Relaxed surfaces of GaAsSe3 (Cmc21)

Miller indices refer to the conventional cell with roughly a = 3.6 Å, b = 18.5 Å, c = 6.3 Å. A slab's termination, or an adsorbate's site, needn't be the most stable one. Unless it was free, the lattice is the bulk crystal's, which may come from another functional.

A (010) slab (4 As, 4 Ga and 12 Se atoms), relaxed in r2SCAN+rVV10:
20
Lattice="3.7069 0 0 0 6.4151 0 0 0 29.9786" pbc="T T F"
Se 0 1.11 6.973
Se 1.853 4.249 7.117
As 1.853 0.026 8.317
Ga 0 3.215 8.519
Se 1.853 2.245 10.128
Se 0 5.451 10.286
Ga 1.853 0.009 11.891
As 0 3.24 12.095
Se 0 1.042 13.293
Se 1.853 4.318 13.444
Se 1.853 1.11 16.535
Se 0 4.249 16.685
As 0 0.033 17.883
Ga 1.853 3.217 18.088
Se 0 2.243 19.693
Se 1.853 5.453 19.851
Ga 0 0.007 21.46
As 1.853 3.233 21.662
Se 1.853 1.041 22.862
Se 0 4.317 23.006
